Relaxed structures from a DFT study of an adlayer of dmpd on Ru(0001)

They can include metastable forms and reference structures, such as a clean host or a free molecule. Learned potentials proposed many of the starting structures, and made any amorphous part.

A slab (C7H11Ru64), relaxed in rev-vdW-DF2 with the first 32 atoms held:
82
Lattice="10.8425 0 0 -5.4212 9.3898 0 0 0 27.5" pbc="T T F"
Ru 0 1.565 6
Ru 2.711 1.565 6
Ru 5.421 1.565 6
Ru 8.132 1.565 6
Ru -1.355 3.912 6
Ru 1.355 3.912 6
Ru 4.066 3.912 6
Ru 6.777 3.912 6
Ru -2.711 6.26 6
Ru 0 6.26 6
Ru 2.711 6.26 6
Ru 5.421 6.26 6
Ru -4.066 8.607 6
Ru -1.355 8.607 6
Ru 1.355 8.607 6
Ru 4.066 8.607 6
Ru 1.355 0.783 8.138
Ru 4.066 0.783 8.138
Ru 6.777 0.783 8.138
Ru 9.487 0.783 8.138
Ru 0 3.13 8.138
Ru 2.711 3.13 8.138
Ru 5.421 3.13 8.138
Ru 8.132 3.13 8.138
Ru -1.355 5.477 8.138
Ru 1.355 5.477 8.138
Ru 4.066 5.477 8.138
Ru 6.777 5.477 8.138
Ru -2.711 7.825 8.138
Ru 0 7.825 8.138
Ru 2.711 7.825 8.138
Ru 5.421 7.825 8.138
Ru 5.439 6.257 10.225
Ru 1.362 8.609 10.241
Ru 0.001 1.561 10.272
Ru 2.713 1.562 10.276
Ru 5.431 1.564 10.273
Ru 8.133 1.557 10.273
Ru -1.346 3.908 10.268
Ru 1.359 3.907 10.271
Ru 4.072 3.913 10.264
Ru 6.783 3.915 10.265
Ru -2.706 6.254 10.268
Ru 0.006 6.253 10.285
Ru 2.722 6.253 10.259
Ru -4.053 8.61 10.272
Ru -1.357 8.598 10.268
Ru 4.065 8.598 10.278
Ru 1.353 0.779 12.326
Ru 4.035 0.797 12.318
Ru 9.519 0.809 12.326
Ru -0.005 3.135 12.331
Ru 2.713 3.103 12.32
Ru 5.431 3.098 12.314
Ru 8.134 3.127 12.324
Ru 1.335 5.435 12.346
Ru -1.371 5.467 12.325
Ru 6.797 5.461 12.342
Ru -2.685 7.834 12.323
Ru 5.443 7.839 12.336
Ru 6.771 0.817 12.356
Ru 4.069 5.45 12.403
Ru -0.038 7.82 12.354
Ru 2.7 7.855 12.454
C 5.203 6.283 14.127
C 1.321 8.562 14.085
C 2.695 6.524 14.348
H 5.331 7.407 14.271
H 0.368 7.969 14.323
H 6.596 0.221 14.456
C 3.912 5.72 14.52
H 1.751 5.93 14.486
H 6.089 5.779 14.566
C 2.566 7.951 14.572
H 8.933 0.397 15.213
H 4.709 3.845 15.251
H 2.931 3.945 15.272
C 3.858 4.52 15.431
C 3.404 8.741 15.545
H 4.406 8.325 15.698
H 3.883 4.841 16.489
H 2.895 8.748 16.526

A slab (C7H11Ru64), relaxed in rev-vdW-DF2 with the first 32 atoms held:
82
Lattice="10.8425 0 0 -5.4212 9.3898 0 0 0 27.5" pbc="T T F"
Ru 0 1.565 6
Ru 2.711 1.565 6
Ru 5.421 1.565 6
Ru 8.132 1.565 6
Ru -1.355 3.912 6
Ru 1.355 3.912 6
Ru 4.066 3.912 6
Ru 6.777 3.912 6
Ru -2.711 6.26 6
Ru 0 6.26 6
Ru 2.711 6.26 6
Ru 5.421 6.26 6
Ru -4.066 8.607 6
Ru -1.355 8.607 6
Ru 1.355 8.607 6
Ru 4.066 8.607 6
Ru 1.355 0.783 8.138
Ru 4.066 0.783 8.138
Ru 6.777 0.783 8.138
Ru 9.487 0.783 8.138
Ru 0 3.13 8.138
Ru 2.711 3.13 8.138
Ru 5.421 3.13 8.138
Ru 8.132 3.13 8.138
Ru -1.355 5.477 8.138
Ru 1.355 5.477 8.138
Ru 4.066 5.477 8.138
Ru 6.777 5.477 8.138
Ru -2.711 7.825 8.138
Ru 0 7.825 8.138
Ru 2.711 7.825 8.138
Ru 5.421 7.825 8.138
Ru -1.34 8.601 10.249
Ru 0.008 1.56 10.275
Ru 2.717 1.557 10.268
Ru 5.42 1.562 10.261
Ru 8.143 1.561 10.265
Ru -1.343 3.913 10.283
Ru 1.368 3.909 10.276
Ru 4.069 3.906 10.271
Ru 6.784 3.917 10.271
Ru -2.705 6.249 10.267
Ru 0.003 6.256 10.283
Ru 2.723 6.259 10.274
Ru 5.431 6.252 10.264
Ru -4.056 8.599 10.264
Ru 1.352 8.604 10.266
Ru 4.071 8.609 10.261
Ru 9.526 0.766 12.318
Ru 0.016 3.138 12.329
Ru 8.158 3.148 12.344
Ru 2.699 3.165 12.326
Ru 5.435 3.169 12.346
Ru -1.348 5.463 12.329
Ru 1.36 5.481 12.33
Ru 4.07 5.479 12.327
Ru 6.781 5.511 12.326
Ru 0.024 7.789 12.344
Ru 2.735 7.812 12.319
Ru 5.391 7.805 12.323
Ru 1.33 0.761 12.353
Ru 4.033 0.804 12.43
Ru 6.808 0.796 12.394
Ru -2.734 7.803 12.354
C 6.671 2.193 14.148
C -2.655 9.329 14.114
C 5.233 0.12 14.344
H 5.762 2.858 14.297
H -2.593 8.213 14.346
H 1.802 0.326 14.522
C 6.526 0.786 14.519
H -0.142 8.399 14.492
C 3.93 0.722 14.555
H 7.55 2.705 14.59
H 8.564 0.541 15.208
H 2.841 2.488 15.17
H 2.173 8.437 15.238
C 7.559 0.136 15.403
C 3.665 1.847 15.525
H 4.538 2.482 15.712
H 7.313 0.311 16.468
H 3.36 1.413 16.494

A slab (C7H11Ru64), relaxed in rev-vdW-DF2 with the first 32 atoms held:
82
Lattice="10.8425 0 0 -5.4212 9.3898 0 0 0 27.5" pbc="T T F"
Ru 0 1.565 6
Ru 2.711 1.565 6
Ru 5.421 1.565 6
Ru 8.132 1.565 6
Ru -1.355 3.912 6
Ru 1.355 3.912 6
Ru 4.066 3.912 6
Ru 6.777 3.912 6
Ru -2.711 6.26 6
Ru 0 6.26 6
Ru 2.711 6.26 6
Ru 5.421 6.26 6
Ru -4.066 8.607 6
Ru -1.355 8.607 6
Ru 1.355 8.607 6
Ru 4.066 8.607 6
Ru 1.355 0.783 8.138
Ru 4.066 0.783 8.138
Ru 6.777 0.783 8.138
Ru 9.487 0.783 8.138
Ru 0 3.13 8.138
Ru 2.711 3.13 8.138
Ru 5.421 3.13 8.138
Ru 8.132 3.13 8.138
Ru -1.355 5.477 8.138
Ru 1.355 5.477 8.138
Ru 4.066 5.477 8.138
Ru 6.777 5.477 8.138
Ru -2.711 7.825 8.138
Ru 0 7.825 8.138
Ru 2.711 7.825 8.138
Ru 5.421 7.825 8.138
Ru 8.131 1.565 10.23
Ru 4.079 8.617 10.243
Ru 0.003 1.558 10.262
Ru 2.717 1.555 10.282
Ru 5.418 1.559 10.274
Ru -1.351 3.902 10.266
Ru 1.36 3.906 10.271
Ru 4.08 3.904 10.259
Ru 6.782 3.907 10.27
Ru -2.704 6.257 10.268
Ru 0.007 6.254 10.275
Ru 2.726 6.258 10.269
Ru 5.431 6.256 10.269
Ru -4.047 8.605 10.272
Ru -1.347 8.595 10.277
Ru 1.366 8.601 10.276
Ru 1.383 0.794 12.325
Ru 4.069 0.774 12.331
Ru 6.763 0.788 12.348
Ru 0.018 3.138 12.321
Ru 2.711 3.098 12.319
Ru 5.421 3.131 12.324
Ru 8.131 3.148 12.332
Ru -1.367 5.47 12.332
Ru 1.333 5.46 12.32
Ru 6.795 5.457 12.321
Ru -2.698 7.819 12.334
Ru -0.018 7.809 12.328
Ru 5.446 7.812 12.348
Ru 9.501 0.807 12.417
Ru 4.043 5.45 12.371
Ru 2.709 7.768 12.402
C 8.235 1.138 14.213
C 3.961 8.248 14.218
H 7.21 0.654 14.299
H 5.031 7.825 14.286
C 3.47 5.822 14.431
C 9.389 0.308 14.505
C 2.986 7.228 14.54
H 8.22 2.122 14.707
H 2.736 5.104 14.828
H 4.447 5.643 14.918
H 0.59 0.379 15.227
H 1.024 6.779 15.323
H -0.296 1.916 15.383
C -0.394 0.823 15.45
C 1.851 7.482 15.507
H 1.443 8.498 15.46
H 10.186 0.558 16.492
H 2.215 7.307 16.537

A slab (C7H11Ru64), relaxed in rev-vdW-DF2 with the first 32 atoms held:
82
Lattice="10.8425 0 0 -5.4212 9.3898 0 0 0 27.5" pbc="T T F"
Ru 0 1.565 6
Ru 2.711 1.565 6
Ru 5.421 1.565 6
Ru 8.132 1.565 6
Ru -1.355 3.912 6
Ru 1.355 3.912 6
Ru 4.066 3.912 6
Ru 6.777 3.912 6
Ru -2.711 6.26 6
Ru 0 6.26 6
Ru 2.711 6.26 6
Ru 5.421 6.26 6
Ru -4.066 8.607 6
Ru -1.355 8.607 6
Ru 1.355 8.607 6
Ru 4.066 8.607 6
Ru 1.355 0.783 8.138
Ru 4.066 0.783 8.138
Ru 6.777 0.783 8.138
Ru 9.487 0.783 8.138
Ru 0 3.13 8.138
Ru 2.711 3.13 8.138
Ru 5.421 3.13 8.138
Ru 8.132 3.13 8.138
Ru -1.355 5.477 8.138
Ru 1.355 5.477 8.138
Ru 4.066 5.477 8.138
Ru 6.777 5.477 8.138
Ru -2.711 7.825 8.138
Ru 0 7.825 8.138
Ru 2.711 7.825 8.138
Ru 5.421 7.825 8.138
Ru 0.011 1.558 10.276
Ru 2.713 1.563 10.271
Ru 5.421 1.555 10.256
Ru 8.137 1.567 10.269
Ru -1.351 3.91 10.295
Ru 1.367 3.906 10.276
Ru 4.069 3.911 10.266
Ru 6.78 3.91 10.266
Ru -2.707 6.258 10.266
Ru 0.001 6.255 10.269
Ru 2.717 6.259 10.27
Ru 5.431 6.254 10.265
Ru -4.063 8.605 10.266
Ru -1.347 8.612 10.256
Ru 1.361 8.604 10.266
Ru 4.07 8.602 10.27
Ru 1.356 0.788 12.327
Ru 4.028 0.804 12.331
Ru 9.526 0.77 12.321
Ru 0.022 3.117 12.334
Ru 2.706 3.127 12.327
Ru 8.144 3.157 12.345
Ru -1.373 5.453 12.345
Ru 1.386 5.45 12.321
Ru 4.074 5.475 12.325
Ru 6.759 5.488 12.328
Ru 2.755 7.799 12.321
Ru 5.427 7.82 12.325
Ru 6.83 0.788 12.42
Ru 5.421 3.15 12.354
Ru -2.728 7.816 12.355
Ru 0.022 7.775 12.421
C 6.574 2.201 14.173
C -1.329 7.293 14.175
H 4.525 0.518 14.326
H -2.258 7.926 14.35
C 0.086 9.341 14.311
H 5.562 2.69 14.35
C 6.673 0.79 14.558
H 7.371 2.834 14.605
H -1.48 6.288 14.608
C -0.058 7.913 14.559
H 1.909 7.155 15.162
H 2.866 8.839 15.188
H 8.63 1.171 15.344
C 7.837 0.414 15.444
H 0.568 6.033 15.379
C 0.852 7.094 15.446
H 7.523 0.383 16.504
H 0.755 7.412 16.5

A slab (C7H11Ru64), relaxed in rev-vdW-DF2 with the first 32 atoms held:
82
Lattice="10.8425 0 0 -5.4212 9.3898 0 0 0 27.5" pbc="T T F"
Ru 0 1.565 6
Ru 2.711 1.565 6
Ru 5.421 1.565 6
Ru 8.132 1.565 6
Ru -1.355 3.912 6
Ru 1.355 3.912 6
Ru 4.066 3.912 6
Ru 6.777 3.912 6
Ru -2.711 6.26 6
Ru 0 6.26 6
Ru 2.711 6.26 6
Ru 5.421 6.26 6
Ru -4.066 8.607 6
Ru -1.355 8.607 6
Ru 1.355 8.607 6
Ru 4.066 8.607 6
Ru 1.355 0.783 8.138
Ru 4.066 0.783 8.138
Ru 6.777 0.783 8.138
Ru 9.487 0.783 8.138
Ru 0 3.13 8.138
Ru 2.711 3.13 8.138
Ru 5.421 3.13 8.138
Ru 8.132 3.13 8.138
Ru -1.355 5.477 8.138
Ru 1.355 5.477 8.138
Ru 4.066 5.477 8.138
Ru 6.777 5.477 8.138
Ru -2.711 7.825 8.138
Ru 0 7.825 8.138
Ru 2.711 7.825 8.138
Ru 5.421 7.825 8.138
Ru 0.008 1.568 10.241
Ru -2.698 6.255 10.242
Ru 2.716 1.56 10.261
Ru 5.432 1.564 10.279
Ru 8.134 1.562 10.271
Ru -1.345 3.911 10.279
Ru 1.359 3.904 10.269
Ru 4.07 3.911 10.268
Ru 6.783 3.904 10.272
Ru 0.001 6.254 10.269
Ru 2.721 6.257 10.267
Ru 5.425 6.255 10.276
Ru -4.045 8.613 10.259
Ru -1.35 8.604 10.261
Ru 1.363 8.599 10.269
Ru 4.07 8.601 10.278
Ru 4.1 0.799 12.311
Ru 6.779 0.78 12.325
Ru 5.423 3.126 12.325
Ru 8.112 3.111 12.321
Ru -0.001 3.154 12.343
Ru 2.738 3.152 12.322
Ru -1.332 5.459 12.342
Ru 1.361 5.478 12.325
Ru 4.053 5.477 12.326
Ru 0.035 7.833 12.32
Ru 2.704 7.805 12.328
Ru 5.388 7.799 12.33
Ru 1.366 0.812 12.432
Ru 9.46 0.777 12.35
Ru 6.761 5.447 12.353
Ru -2.68 7.812 12.43
C -2.909 6.4 14.15
C 0.026 1.308 14.153
H 9.925 0.69 14.325
H 6.926 5.891 14.322
H 5.866 8.072 14.342
C -3.995 8.639 14.327
C 1.285 0.681 14.567
H -0.122 2.323 14.571
H -2.104 5.765 14.569
C -2.826 7.803 14.568
H 3.247 1.418 15.208
H -1.205 9.138 15.194
H 1.92 2.565 15.368
H -0.873 7.416 15.362
C 2.185 1.501 15.463
C -1.662 8.177 15.457
H 2.053 1.205 16.519
H -1.978 8.216 16.514

A slab (C14H22Ru64), relaxed in rev-vdW-DF2 with the first 32 atoms held:
100
Lattice="10.8425 0 0 -5.4212 9.3898 0 0 0 27.5" pbc="T T F"
Ru 0 1.565 6
Ru 2.711 1.565 6
Ru 5.421 1.565 6
Ru 8.132 1.565 6
Ru -1.355 3.912 6
Ru 1.355 3.912 6
Ru 4.066 3.912 6
Ru 6.777 3.912 6
Ru -2.711 6.26 6
Ru 0 6.26 6
Ru 2.711 6.26 6
Ru 5.421 6.26 6
Ru -4.066 8.607 6
Ru -1.355 8.607 6
Ru 1.355 8.607 6
Ru 4.066 8.607 6
Ru 1.355 0.783 8.138
Ru 4.066 0.783 8.138
Ru 6.777 0.783 8.138
Ru 9.487 0.783 8.138
Ru 0 3.13 8.138
Ru 2.711 3.13 8.138
Ru 5.421 3.13 8.138
Ru 8.132 3.13 8.138
Ru -1.355 5.477 8.138
Ru 1.355 5.477 8.138
Ru 4.066 5.477 8.138
Ru 6.777 5.477 8.138
Ru -2.711 7.825 8.138
Ru 0 7.825 8.138
Ru 2.711 7.825 8.138
Ru 5.421 7.825 8.138
Ru 5.433 6.264 10.232
Ru 1.368 8.606 10.236
Ru 0.003 1.556 10.257
Ru 2.711 1.556 10.265
Ru 5.431 1.559 10.271
Ru 8.127 1.553 10.267
Ru -1.353 3.913 10.256
Ru 1.347 3.913 10.265
Ru 4.081 3.911 10.272
Ru 6.778 3.913 10.282
Ru -2.705 6.25 10.282
Ru 0.003 6.239 10.275
Ru 2.72 6.256 10.267
Ru -4.056 8.613 10.268
Ru -1.359 8.605 10.26
Ru 4.06 8.592 10.283
Ru 6.764 0.799 12.343
Ru 9.488 0.789 12.327
Ru 2.711 3.134 12.31
Ru 5.449 3.115 12.313
Ru 8.101 3.13 12.316
Ru -1.367 5.487 12.321
Ru 1.334 5.468 12.336
Ru 6.785 5.472 12.339
Ru -2.692 7.797 12.307
Ru -0.036 7.803 12.327
Ru 5.429 7.826 12.326
Ru 1.414 0.771 12.409
Ru 4.051 0.764 12.351
Ru -0.045 3.149 12.413
Ru 4.087 5.442 12.414
Ru 2.696 7.86 12.493
C 5.176 6.367 14.116
C 1.246 8.506 14.092
H 9.852 0.999 14.223
C -0.997 2.143 14.163
C 1.55 2.152 14.201
H 2.391 2.935 14.235
H 5.231 7.504 14.243
C 2.658 6.479 14.295
H 0.283 7.895 14.271
C 3.568 0.726 14.448
H 1.729 5.844 14.391
H 6.498 0.15 14.485
C 2.085 0.854 14.549
C 0.253 2.788 14.52
C 3.918 5.742 14.527
H 6.081 5.918 14.575
C 2.459 7.879 14.621
H 8.955 2.547 14.671
H 4.104 1.594 14.875
H -1.497 9.192 14.926
H 4.862 4.002 15.392
H -0.705 4.496 15.438
H -3.75 8.327 15.464
H 0.316 0.095 15.573
C 0.181 3.857 15.583
H 1.068 4.501 15.594
C 4.01 4.673 15.588
C -4.015 9.388 15.589
H 8.6 0.226 15.706
H 3.102 4.061 15.657
C 3.163 8.52 15.785
H 4.187 8.152 15.92
H 1.76 0.31 16.592
H 0.108 3.383 16.581
H 4.163 5.142 16.578
H 2.605 8.268 16.706

A slab (C14H22Ru64), relaxed in rev-vdW-DF2 with the first 32 atoms held:
100
Lattice="10.8425 0 0 -5.4212 9.3898 0 0 0 27.5" pbc="T T F"
Ru 0 1.565 6
Ru 2.711 1.565 6
Ru 5.421 1.565 6
Ru 8.132 1.565 6
Ru -1.355 3.912 6
Ru 1.355 3.912 6
Ru 4.066 3.912 6
Ru 6.777 3.912 6
Ru -2.711 6.26 6
Ru 0 6.26 6
Ru 2.711 6.26 6
Ru 5.421 6.26 6
Ru -4.066 8.607 6
Ru -1.355 8.607 6
Ru 1.355 8.607 6
Ru 4.066 8.607 6
Ru 1.355 0.783 8.138
Ru 4.066 0.783 8.138
Ru 6.777 0.783 8.138
Ru 9.487 0.783 8.138
Ru 0 3.13 8.138
Ru 2.711 3.13 8.138
Ru 5.421 3.13 8.138
Ru 8.132 3.13 8.138
Ru -1.355 5.477 8.138
Ru 1.355 5.477 8.138
Ru 4.066 5.477 8.138
Ru 6.777 5.477 8.138
Ru -2.711 7.825 8.138
Ru 0 7.825 8.138
Ru 2.711 7.825 8.138
Ru 5.421 7.825 8.138
Ru -1.345 8.597 10.227
Ru 0.001 1.566 10.254
Ru 2.72 1.556 10.273
Ru 5.442 1.575 10.269
Ru 8.139 1.56 10.255
Ru -1.342 3.911 10.268
Ru 1.355 3.893 10.264
Ru 4.076 3.903 10.267
Ru 6.779 3.916 10.263
Ru 5.428 6.237 10.277
Ru -2.707 6.256 10.28
Ru -0.004 6.257 10.282
Ru 2.721 6.254 10.263
Ru -4.052 8.596 10.276
Ru 1.364 8.603 10.279
Ru 4.065 8.603 10.256
Ru 4.093 0.764 12.299
Ru 6.832 0.774 12.332
Ru 2.682 3.131 12.323
Ru 8.158 3.119 12.339
Ru -0.033 3.151 12.311
Ru -1.343 5.451 12.323
Ru 1.331 5.452 12.333
Ru 6.797 5.485 12.345
Ru 0.012 7.794 12.338
Ru 2.661 7.83 12.309
Ru 5.382 7.834 12.322
Ru 9.527 0.71 12.357
Ru 1.383 0.815 12.403
Ru 4.036 5.493 12.413
Ru -2.724 7.81 12.435
Ru 5.428 3.082 12.457
C -1.469 8.628 14.033
H 4.281 0.342 14.145
C 6.85 2.482 14.133
C 2.872 4.55 14.11
H 2.831 3.413 14.247
C 4.842 9.156 14.22
H 7.782 3.122 14.32
C 5.397 4.505 14.314
H 5.202 8.072 14.254
C 4.114 5.195 14.538
H 6.303 5.152 14.472
H -0.68 8.01 14.522
C -2.854 8.453 14.494
C 1.865 0.382 14.55
C 0.485 0.687 14.608
H 7.024 1.469 14.558
C 5.596 3.092 14.592
H 1.961 4.98 14.576
H 3.933 9.178 14.84
H 2.493 1.185 14.956
H -0.856 2.363 14.982
C 0.073 1.923 15.375
H 0.855 2.696 15.362
H -2.498 6.544 15.45
H 3.133 6.917 15.406
C 3.965 6.227 15.626
C -3.094 7.456 15.607
H 4.957 1.336 15.703
C 4.868 2.431 15.737
H 6.695 7.163 15.68
H 3.805 2.697 15.799
H 4.873 6.817 15.787
H -0.103 1.641 16.431
H 3.737 5.717 16.581
H -2.81 7.902 16.58
H 5.338 2.765 16.681

A slab (C14H22Ru64), relaxed in rev-vdW-DF2 with the first 32 atoms held:
100
Lattice="10.8425 0 0 -5.4212 9.3898 0 0 0 27.5" pbc="T T F"
Ru 0 1.565 6
Ru 2.711 1.565 6
Ru 5.421 1.565 6
Ru 8.132 1.565 6
Ru -1.355 3.912 6
Ru 1.355 3.912 6
Ru 4.066 3.912 6
Ru 6.777 3.912 6
Ru -2.711 6.26 6
Ru 0 6.26 6
Ru 2.711 6.26 6
Ru 5.421 6.26 6
Ru -4.066 8.607 6
Ru -1.355 8.607 6
Ru 1.355 8.607 6
Ru 4.066 8.607 6
Ru 1.355 0.783 8.138
Ru 4.066 0.783 8.138
Ru 6.777 0.783 8.138
Ru 9.487 0.783 8.138
Ru 0 3.13 8.138
Ru 2.711 3.13 8.138
Ru 5.421 3.13 8.138
Ru 8.132 3.13 8.138
Ru -1.355 5.477 8.138
Ru 1.355 5.477 8.138
Ru 4.066 5.477 8.138
Ru 6.777 5.477 8.138
Ru -2.711 7.825 8.138
Ru 0 7.825 8.138
Ru 2.711 7.825 8.138
Ru 5.421 7.825 8.138
Ru 5.434 6.26 10.229
Ru 1.367 8.606 10.239
Ru 0.005 1.552 10.268
Ru 2.708 1.568 10.26
Ru 5.439 1.569 10.268
Ru 8.124 1.551 10.269
Ru -1.353 3.913 10.262
Ru 1.356 3.901 10.268
Ru 4.074 3.906 10.275
Ru 6.777 3.914 10.28
Ru 0.001 6.239 10.267
Ru -2.704 6.258 10.281
Ru 2.72 6.257 10.263
Ru -4.054 8.612 10.279
Ru -1.362 8.605 10.258
Ru 4.06 8.597 10.286
Ru 4.067 0.787 12.322
Ru 6.742 0.794 12.344
Ru 9.473 0.79 12.33
Ru 2.716 3.137 12.324
Ru 5.446 3.112 12.314
Ru 8.106 3.124 12.33
Ru -1.369 5.497 12.316
Ru 1.339 5.466 12.33
Ru 6.783 5.47 12.33
Ru -2.669 7.815 12.335
Ru -0.023 7.799 12.323
Ru 5.411 7.806 12.324
Ru -0.033 3.164 12.401
Ru 4.081 5.427 12.413
Ru 1.358 0.728 12.464
Ru 2.693 7.868 12.496
C 2.826 0.165 14.12
C -1.131 2.261 14.134
C 5.139 6.35 14.124
C 1.2 8.487 14.098
H 5.174 7.49 14.237
H 3.772 0.81 14.274
H 9.688 1.128 14.263
C 1.389 2.196 14.269
H 1.692 5.814 14.339
C 2.621 6.46 14.264
H 0.228 7.873 14.258
H 2.312 2.838 14.369
H 6.45 0.118 14.514
C 0.122 2.913 14.515
C 3.878 5.723 14.519
C 1.599 0.801 14.602
H 8.806 2.698 14.599
H 6.043 5.91 14.589
C 2.403 7.847 14.626
H -2.418 8.556 14.571
H -0.786 4.714 15.298
H 4.774 3.951 15.381
C 0.031 4.014 15.542
H 0.961 4.588 15.628
C 3.948 4.654 15.582
H 8.54 0.168 15.746
H 3.019 4.076 15.659
H -4.549 8.473 15.707
C 0.915 0.179 15.787
C 3.078 8.462 15.818
H -0.092 0.571 15.956
H 4.087 8.071 15.983
H -0.176 3.577 16.538
H 4.124 5.121 16.57
H 1.513 0.415 16.688
H 2.48 8.216 16.716

A slab (C14H22Ru64), relaxed in rev-vdW-DF2 with the first 32 atoms held:
100
Lattice="10.8425 0 0 -5.4212 9.3898 0 0 0 27.5" pbc="T T F"
Ru 0 1.565 6
Ru 2.711 1.565 6
Ru 5.421 1.565 6
Ru 8.132 1.565 6
Ru -1.355 3.912 6
Ru 1.355 3.912 6
Ru 4.066 3.912 6
Ru 6.777 3.912 6
Ru -2.711 6.26 6
Ru 0 6.26 6
Ru 2.711 6.26 6
Ru 5.421 6.26 6
Ru -4.066 8.607 6
Ru -1.355 8.607 6
Ru 1.355 8.607 6
Ru 4.066 8.607 6
Ru 1.355 0.783 8.138
Ru 4.066 0.783 8.138
Ru 6.777 0.783 8.138
Ru 9.487 0.783 8.138
Ru 0 3.13 8.138
Ru 2.711 3.13 8.138
Ru 5.421 3.13 8.138
Ru 8.132 3.13 8.138
Ru -1.355 5.477 8.138
Ru 1.355 5.477 8.138
Ru 4.066 5.477 8.138
Ru 6.777 5.477 8.138
Ru -2.711 7.825 8.138
Ru 0 7.825 8.138
Ru 2.711 7.825 8.138
Ru 5.421 7.825 8.138
Ru 5.427 6.25 10.238
Ru 2.718 1.547 10.275
Ru 0.006 1.567 10.285
Ru 5.416 1.565 10.277
Ru 8.141 1.563 10.255
Ru -1.349 3.911 10.265
Ru 1.35 3.921 10.257
Ru 4.071 3.914 10.283
Ru 6.768 3.92 10.272
Ru -2.71 6.247 10.265
Ru 2.716 6.248 10.269
Ru -0.002 6.252 10.283
Ru -4.053 8.6 10.27
Ru -1.336 8.605 10.265
Ru 1.345 8.614 10.262
Ru 4.08 8.619 10.254
Ru 1.323 0.713 12.325
Ru 9.512 0.807 12.312
Ru 2.69 3.135 12.321
Ru 8.15 3.15 12.325
Ru -1.395 5.475 12.306
Ru 6.782 5.49 12.315
Ru 0.003 7.822 12.332
Ru 5.418 7.807 12.315
Ru 2.752 7.876 12.299
Ru 6.826 0.803 12.412
Ru 0.066 3.111 12.377
Ru 5.452 3.162 12.351
Ru 1.304 5.515 12.428
Ru 4.04 5.477 12.439
Ru -2.724 7.79 12.351
Ru 4.025 0.785 12.478
C 3.939 6.979 14.062
C -2.634 9.183 14.149
C 6.573 2.171 14.159
C 1.266 3.267 14.226
H 3.16 7.821 14.169
C 5.269 0.003 14.258
H 5.612 2.77 14.297
H 2.392 3.064 14.256
H -2.566 8.041 14.302
H -0.044 8.269 14.383
C 6.515 0.752 14.52
C 1.894 5.725 14.54
C 3.385 5.688 14.495
H 1.843 0.139 14.616
C 3.964 0.52 14.624
H 7.406 2.726 14.629
C 0.962 4.653 14.589
H 4.857 7.338 14.574
H 0.806 2.492 14.86
H -1.126 4.225 15.045
H 1.49 6.657 14.962
H -0.656 5.924 15.302
H 8.512 0.597 15.355
C -0.31 4.883 15.379
H 5.197 4.957 15.438
C 7.481 0.269 15.574
C 4.108 4.966 15.609
H 3.762 3.934 15.715
H 2.052 8.564 15.672
C 3.826 1.372 15.86
H 2.875 1.921 15.889
H 4.654 2.076 15.996
H -0.105 4.67 16.447
H 7.192 0.684 16.558
H 3.913 5.481 16.571
H 3.833 0.693 16.735

A slab (C21H33Ru64), relaxed in rev-vdW-DF2 with the first 32 atoms held:
118
Lattice="10.8425 0 0 -5.4212 9.3898 0 0 0 27.5" pbc="T T F"
Ru 0 1.565 6
Ru 2.711 1.565 6
Ru 5.421 1.565 6
Ru 8.132 1.565 6
Ru -1.355 3.912 6
Ru 1.355 3.912 6
Ru 4.066 3.912 6
Ru 6.777 3.912 6
Ru -2.711 6.26 6
Ru 0 6.26 6
Ru 2.711 6.26 6
Ru 5.421 6.26 6
Ru -4.066 8.607 6
Ru -1.355 8.607 6
Ru 1.355 8.607 6
Ru 4.066 8.607 6
Ru 1.355 0.783 8.138
Ru 4.066 0.783 8.138
Ru 6.777 0.783 8.138
Ru 9.487 0.783 8.138
Ru 0 3.13 8.138
Ru 2.711 3.13 8.138
Ru 5.421 3.13 8.138
Ru 8.132 3.13 8.138
Ru -1.355 5.477 8.138
Ru 1.355 5.477 8.138
Ru 4.066 5.477 8.138
Ru 6.777 5.477 8.138
Ru -2.711 7.825 8.138
Ru 0 7.825 8.138
Ru 2.711 7.825 8.138
Ru 5.421 7.825 8.138
Ru 5.433 1.548 10.251
Ru -0.006 1.56 10.252
Ru 2.705 1.567 10.271
Ru 8.131 1.574 10.259
Ru -1.358 3.928 10.274
Ru 1.369 3.914 10.269
Ru 4.071 3.901 10.269
Ru 6.781 3.899 10.288
Ru -2.704 6.256 10.265
Ru 0.016 6.26 10.285
Ru 2.726 6.267 10.25
Ru 5.444 6.254 10.276
Ru -4.069 8.611 10.289
Ru -1.363 8.589 10.275
Ru 1.353 8.593 10.261
Ru 4.084 8.602 10.26
Ru 4.038 0.788 12.323
Ru 6.813 0.777 12.304
Ru 9.462 0.752 12.302
Ru 0.013 3.147 12.323
Ru 2.72 3.121 12.326
Ru -1.335 5.486 12.309
Ru 4.076 5.455 12.322
Ru 6.778 5.461 12.313
Ru -2.724 7.833 12.312
Ru 2.702 7.858 12.302
Ru 5.416 3.108 12.434
Ru 1.379 5.473 12.45
Ru 1.348 0.804 12.461
Ru 8.198 3.16 12.474
Ru 5.416 7.751 12.484
Ru -0.045 7.866 12.471
C -0.082 0.167 14.196
H 9.741 0.679 14.236
H 4.354 0.854 14.193
H 6.713 1.065 14.234
C 4.199 2.001 14.16
C 6.641 2.203 14.186
C 0.976 2.368 14.153
H -0.093 2.818 14.184
C 2.906 4.999 14.151
H 3.826 5.7 14.19
C 1.519 7.014 14.193
H 2.468 7.641 14.241
C 7.91 4.289 14.345
C -0.921 7.078 14.341
H 6.924 4.79 14.37
H -0.869 5.974 14.371
C 6.5 7.414 14.371
H -3.413 8.007 14.404
C 1.005 1.005 14.63
C 5.368 2.72 14.614
C 7.88 2.87 14.588
C 1.702 5.649 14.617
C 0.325 7.755 14.593
C 5.287 8.153 14.6
H 3.306 2.221 14.737
H 1.629 3.034 14.708
H 3.155 4.1 14.706
H -2.173 4.851 14.892
H 6.595 6.471 14.911
H -1.787 7.461 14.882
H 2.78 0.133 15.621
H 0.045 4.546 15.579
H 5.223 4.705 15.583
H 8.686 1.19 15.723
C 8.654 2.287 15.747
H 3.423 8.315 15.723
H 1.379 9.292 15.728
H 5.027 0.034 15.824
H -1.158 2.662 15.818
C 5.275 3.634 15.824
C 0.957 5.109 15.825
H 4.178 6.703 15.821
C 4.383 7.781 15.751
C 0.444 8.717 15.751
C 1.829 0.634 15.851
H 2.068 1.538 16.434
H 4.377 3.389 16.415
H 1.61 4.436 16.404
H 6.149 3.496 16.478
H 0.656 5.932 16.49
H -4.161 9.348 16.506
H 8.145 2.567 16.689
H 0.455 8.135 16.693
H 4.878 8.074 16.697
